Relaxed surfaces of Sr2Pd6Tl (C2/m)

Miller indices refer to the conventional cell with roughly a = 10.0 Å, b = 5.8 Å, c = 6.5 Å, beta = 103.9°. A slab's termination, or an adsorbate's site, needn't be the most stable one. Unless it was free, the lattice is the bulk crystal's, which may come from another functional.

A (001) slab (36 Pd, 12 Sr and 6 Tl atoms), relaxed in r2SCAN:
54
Lattice="5.8229 0 0 0 9.9901 0 0 0 34.4108" pbc="T T F"
Tl 0 0.01 7.671
Sr 2.911 1.819 8.939
Sr 0 6.606 8.894
Pd 0 1.696 9.804
Pd 2.911 6.579 9.814
Pd 1.543 9.112 9.76
Pd 4.28 9.112 9.76
Pd 1.388 4.174 9.884
Pd 4.435 4.174 9.884
Pd 1.383 7.429 11.908
Pd 4.44 7.429 11.908
Pd 0 9.851 11.913
Pd 1.525 2.418 11.958
Pd 4.297 2.418 11.958
Pd 2.911 4.844 11.989
Sr 0 4.884 12.908
Sr 2.911 9.868 12.918
Tl 0 1.542 14.041
Tl 2.911 6.576 14.032
Sr 2.911 3.219 15.138
Sr 0 8.206 15.143
Pd 1.527 0.665 16.127
Pd 4.296 0.665 16.127
Pd 0 3.232 16.142
Pd 1.391 5.661 16.122
Pd 4.431 5.661 16.122
Pd 2.911 8.233 16.141
Pd 0 1.429 18.27
Pd 1.52 4.001 18.288
Pd 4.303 4.001 18.288
Pd 2.911 6.429 18.269
Pd 1.385 8.997 18.284
Pd 4.438 8.997 18.284
Sr 2.911 1.455 19.268
Sr 0 6.442 19.272
Tl 0 3.085 20.379
Tl 2.911 8.119 20.37
Sr 2.911 4.778 21.503
Sr 0 9.784 21.492
Pd 0 4.818 22.422
Pd 1.529 2.232 22.502
Pd 4.294 2.232 22.502
Pd 1.386 7.244 22.453
Pd 4.437 7.244 22.453
Pd 2.911 9.8 22.497
Pd 1.524 5.488 24.527
Pd 4.299 5.488 24.527
Pd 0 3.082 24.597
Pd 2.911 7.965 24.607
Pd 1.369 0.549 24.651
Pd 4.454 0.549 24.651
Sr 2.911 3.056 25.517
Sr 0 7.842 25.472
Tl 2.911 9.652 26.74

A (001) slab (18 Pd, 6 Sr and 3 Tl atoms), relaxed in r2SCAN with the first 11 atoms held:
27
Lattice="5.7816 0 0 2.8494 5.0307 0 0 0 33.3149" pbc="T T F"
Sr 4.413 2.572 12.941
Tl 7.287 4.247 14.037
Sr 1.53 0.892 15.133
Pd 4.431 0.983 16.129
Pd 3.039 3.371 16.129
Pd 5.838 3.403 16.14
Pd 5.95 1.698 18.282
Pd 4.41 4.34 18.282
Pd 7.393 4.309 18.271
Sr 3.069 1.789 19.278
Tl 5.943 3.464 20.374
Tl 0.016 0.009 7.647
Sr 2.875 1.676 8.939
Pd 5.768 1.761 9.786
Pd 4.375 4.151 9.786
Pd 7.191 4.191 9.791
Pd 0.109 0.063 11.928
Pd 2.906 0.096 11.936
Pd 1.516 2.482 11.936
Sr 0.183 0.106 21.525
Pd 3.077 0.186 22.477
Pd 1.678 2.586 22.477
Pd 4.467 2.604 22.451
Pd 4.655 0.944 24.569
Pd 5.982 3.487 24.592
Pd 3.115 3.585 24.569
Sr 1.793 1.045 25.462

A (111) slab (18 Pd, 6 Sr and 3 Tl atoms), relaxed in r2SCAN:
27
Lattice="5.7816 0 0 1.5884 8.6 0 0 0 26.2773" pbc="T T F"
Sr 2.909 0.279 7.977
Pd 5.74 0.245 8.714
Pd 5.835 2.898 8.754
Pd 2.787 3.129 8.84
Tl 4.498 5.206 9.143
Pd 3.082 7.245 10.259
Pd 5.879 7.266 10.269
Pd 1.538 1.388 10.514
Sr 4.42 2.173 11.245
Sr 1.544 4.837 11.256
Pd 4.443 5.535 12.083
Pd 1.583 8.206 12.367
Pd 4.545 8.254 12.414
Tl 1.505 1.798 13.139
Pd 5.836 3.941 13.863
Pd 3.016 3.99 13.91
Pd 5.938 6.66 14.194
Sr 4.372 1.423 15.032
Sr 3.055 7.358 15.022
Pd 1.473 2.207 15.763
Pd 4.502 4.93 16.008
Pd 1.517 4.951 16.018
Tl 5.883 6.99 17.134
Pd 0.224 0.467 17.437
Pd 2.957 0.698 17.524
Pd 3.052 3.351 17.563
Sr 5.884 3.317 18.301

A (100) slab (18 Pd, 6 Sr and 3 Tl atoms), relaxed in r2SCAN:
27
Lattice="5.8229 0 0 0 6.5251 0 0 0 27.8207" pbc="T T F"
Sr 0 0.487 7.594
Pd 1.361 3.488 7.769
Pd 4.462 3.488 7.769
Pd 2.911 1.358 8.208
Tl 2.911 5.349 8.943
Pd 2.911 2.99 10.316
Pd 1.371 0.634 10.405
Pd 4.452 0.634 10.405
Sr 0 3.908 10.408
Sr 2.911 5.603 12.523
Pd 1.517 2.308 12.577
Pd 4.305 2.308 12.577
Pd 0 0.054 12.778
Tl 0 4.144 13.91
Pd 0 1.708 15.043
Pd 1.517 5.979 15.244
Pd 4.305 5.979 15.244
Sr 2.911 2.684 15.298
Pd 1.371 1.128 17.416
Pd 4.452 1.128 17.416
Sr 0 4.379 17.413
Pd 2.911 5.297 17.505
Tl 2.911 2.938 18.878
Pd 2.911 0.404 19.613
Pd 1.361 4.799 20.051
Pd 4.462 4.799 20.051
Sr 0 1.275 20.227

A (201) slab (18 Pd, 6 Sr and 3 Tl atoms), relaxed in r2SCAN:
27
Lattice="5.8229 0 0 2.9115 9.1141 0 0 0 25.0559" pbc="T T F"
Pd 1.545 0.98 7.866
Pd 4.279 0.978 7.866
Sr 2.913 7.77 8.649
Pd 5.823 2.862 9.042
Tl 5.823 5.526 8.952
Sr 2.911 3.516 9.347
Pd 5.824 8.157 9.43
Pd 1.408 1.03 10.51
Pd 4.416 1.031 10.51
Pd 4.273 6.382 11.11
Pd 7.372 6.382 11.11
Sr 5.824 3.947 12.092
Pd 5.822 8.342 12.259
Tl 2.911 1.934 12.528
Pd 2.912 4.64 12.797
Sr 2.911 9.035 12.964
Pd 4.461 6.6 13.946
Pd 7.185 6.599 13.946
Pd 1.407 2.837 14.546
Pd 4.415 2.838 14.546
Pd 2.911 4.825 15.626
Sr 2.912 0.351 15.709
Pd 5.823 1.006 16.014
Tl 2.911 7.456 16.104
Sr 5.821 5.212 16.406
Pd 1.543 2.889 17.19
Pd 4.278 2.888 17.19
